Relaxed structures from a DFT study of the aqueous oxidation of the Ge-H bond of GeH(SiH3)2-H (a cluster model of SiGe) by peracetic acid; 3 further explicit waters, one-step oxidation

They can include metastable forms and fragments. Learned potentials proposed many of the starting structures.

The reactants' complex (2 C, 1 Ge, 18 H, 6 O and 2 Si atoms, singlet), relaxed in B3LYP-D4 in a continuum of water:
29
pbc="F F F"
Si -0.135 3.041 1.945
Ge -0.571 2.016 -0.172
Si -2.473 0.576 -0.04
H 0.674 1.244 -0.647
O 2.215 -1.994 -0.758
O 1.846 -1.161 -1.86
C 0.527 -1.21 -2.148
C 0.221 -0.383 -3.359
O -0.279 -1.854 -1.509
O -0.315 -3.03 1.023
O 2.492 -0.239 1.157
O 0.426 -1.019 2.712
H 1.138 3.81 1.921
H -1.241 3.97 2.295
H -0.04 2.007 3.008
H -0.846 3.123 -1.215
H -3.627 1.35 0.492
H -2.848 0.04 -1.373
H -2.21 -0.556 0.883
H 1.727 -0.443 1.76
H -0.652 0.247 -3.137
H 1.074 0.235 -3.662
H -0.048 -1.068 -4.179
H -0.222 -2.644 0.124
H -1.25 -3.277 1.09
H 2.339 -1.308 -0.016
H 2.285 0.629 0.776
H 0.076 -1.743 2.132
H -0.284 -0.361 2.755

The products' complex (2 C, 1 Ge, 18 H, 6 O and 2 Si atoms, singlet), relaxed in B3LYP-D4 in a continuum of water:
29
pbc="F F F"
Si -1.247 -1.985 2.199
Ge -1.393 0.39 1.881
Si -3.344 1.211 0.763
H -0.096 -0.075 -0.644
O -0.057 0.82 0.668
O 1.463 -1.887 -0.666
C 0.616 -1.667 -1.531
C 0.405 -2.552 -2.726
O -0.202 -0.632 -1.49
O 3.203 2.147 -0.629
O 2.49 0.064 1.065
O 0.606 3.102 -0.649
H -1.516 -2.67 0.91
H -2.249 -2.42 3.205
H 0.114 -2.345 2.672
H -1.058 1.179 3.165
H -4.541 0.998 1.617
H -3.516 0.479 -0.516
H -3.187 2.661 0.482
H 0.858 0.596 0.991
H -0.59 -3.018 -2.652
H 1.175 -3.331 -2.77
H 0.418 -1.948 -3.645
H 2.311 2.573 -0.677
H 3.786 2.821 -0.25
H 2.851 0.771 0.479
H 2.242 -0.666 0.457
H 0.244 2.311 -0.176
H 0.211 3.07 -1.533
